Relaxed surfaces of Na2CdS2 (Ibam)

Miller indices refer to the conventional cell with roughly a = 6.5 Å, b = 11.0 Å, c = 6.6 Å. A slab's termination, or an adsorbate's site, needn't be the most stable one. Unless it was free, the lattice is the bulk crystal's, which may come from another functional.

A (101) slab (6 Cd, 12 Na and 12 S atoms), relaxed in r2SCAN+rVV10 with the first 10 atoms held:
30
Lattice="7.1073 0 0 -1.0371 7.0313 0 0 0 27.4367" pbc="T T F"
Na 5.346 0.26 12.032
S 3.678 2.365 12.49
Cd 1.276 1.478 12.563
S -0.289 6.003 12.636
Na 2.038 4.661 13.093
Na 5.215 3.74 14.344
S 0.433 2.397 14.801
S 3.574 6.035 14.947
Cd 5.976 6.922 14.874
Na 2.944 1.109 15.404
S -0.625 5.688 7.601
Na 0.955 3.496 7.655
S 3.442 2.196 7.976
Cd 4.616 4.315 8.029
Na 5.65 0.527 8.567
Na 0.905 6.912 9.485
S 3.257 5.54 10.093
Cd 2.656 3.071 10.243
S 0.231 2.157 10.291
Na 5.647 4.181 11.014
Na 1.605 4.219 16.422
S -0.087 6.243 17.145
Cd 4.596 5.329 17.194
S 3.995 2.86 17.344
Na 6.347 1.489 17.952
Na 2.639 0.842 18.87
Cd 2.636 4.085 19.408
S 3.81 6.205 19.46
S 0.77 2.712 19.836
Na 6.297 4.905 19.781

A (211) slab (8 Cd, 16 Na and 16 S atoms), relaxed in r2SCAN+rVV10 with the first 18 atoms held:
40
Lattice="7.1073 0 0 -1.7025 11.2027 0 0 0 25.5734" pbc="T T F"
Cd 3.092 2.806 10.611
Na 0.96 7.886 10.956
S 3.286 9.297 11.094
Na -1.311 10.719 11.076
Na 0.054 3.697 11.596
S 2.565 5.119 11.578
Na 4.891 6.531 11.716
Cd 4.462 0.407 12.061
S 2.059 1.246 12.361
S -0.576 8.373 13.212
Cd 4.129 9.211 13.512
Na 3.7 3.088 13.858
S 6.026 4.499 13.995
Na 1.429 5.922 13.977
S 5.304 0.322 14.48
Na 1.091 10.102 14.498
Na 0.523 1.733 14.617
Cd 5.499 6.812 14.963
S 2.716 6.916 7.45
Cd 0.654 8.056 7.911
Na 4.531 4.751 7.974
S 2.396 2.958 8.195
Na 0.253 1.407 8.266
S -0.418 10.111 8.528
Na 3.605 0.297 8.843
Na 4.569 8.343 8.816
Cd 1.648 5.233 9.067
S -0.696 6.202 9.337
S 5.52 1.897 10.262
S 3.071 7.721 15.312
S 2.18 3.416 16.237
Cd -0.165 4.386 16.507
Na 4.986 9.321 16.731
Na 4.022 1.276 16.757
S 0.199 10.71 17.046
Na 1.23 8.212 17.308
S -0.912 6.661 17.378
Na 4.059 4.867 17.599
Cd 0.829 1.563 17.662
S 5.875 2.702 18.123

A (321) slab (12 Cd, 24 Na and 24 S atoms), relaxed in r2SCAN+rVV10 with the first 26 atoms held:
60
Lattice="7.1073 0 0 2.6652 16.2616 0 0 0 27.3174" pbc="T T F"
Na 3.7 1.553 11.407
S 7.969 14.982 11.526
S 7.464 11.031 11.605
S 6.531 6.868 11.715
S 6.026 2.917 11.794
Na 0.523 0.084 11.913
Na 1.429 4.32 12.03
Cd 4.129 7.64 12.16
Cd 5.499 5.021 13.159
Na 8.199 8.34 13.288
Na 9.105 12.576 13.406
S 3.602 9.743 13.524
S 3.096 5.792 13.603
S 2.164 1.63 13.714
S 4.324 13.94 13.793
Na 5.928 11.107 13.911
Na 6.834 15.343 14.029
Cd 6.869 2.401 14.158
Cd 3.796 16.044 15.158
Na 3.831 3.102 15.287
Na 4.737 7.338 15.405
S 6.341 4.505 15.523
S 5.836 0.554 15.602
S 7.569 12.653 15.713
S 7.063 8.702 15.792
Na 1.56 5.869 15.91
Na 2.659 15.549 7.694
S 5.371 1.375 7.802
Na 5.299 12.807 7.835
S 7.798 13.601 7.804
Cd 3.239 2.282 8.418
Cd 7.053 15.624 9.135
S 1.966 0.19 9.408
Na 7.251 2.432 9.399
S 2.236 4.218 9.414
Na 1.215 6.693 9.619
S 3.414 8.131 9.785
S 3.916 12.089 9.935
Na 4.588 5.46 9.988
Cd 8.634 12.917 10.075
Na 5.616 9.754 10.18
Cd 2.681 10.192 11.101
Na 5.649 13.437 11.466
Na 2.276 10.247 15.851
Cd 5.245 13.492 16.217
Na 2.31 13.929 17.138
Cd 6.399 10.766 17.243
Na 0.672 1.962 17.329
S 4.009 11.595 17.382
S 4.511 15.552 17.532
Na 4.045 0.729 17.698
S 3.024 3.204 17.904
Na 5.117 4.99 17.918
S 3.294 7.232 17.91
Cd 7.979 8.06 18.182
Cd 2.021 5.14 18.899
S 6.996 6.047 19.515
S 7.234 10.083 19.513
Na 2.627 10.876 19.483
Na 5.266 8.135 19.624
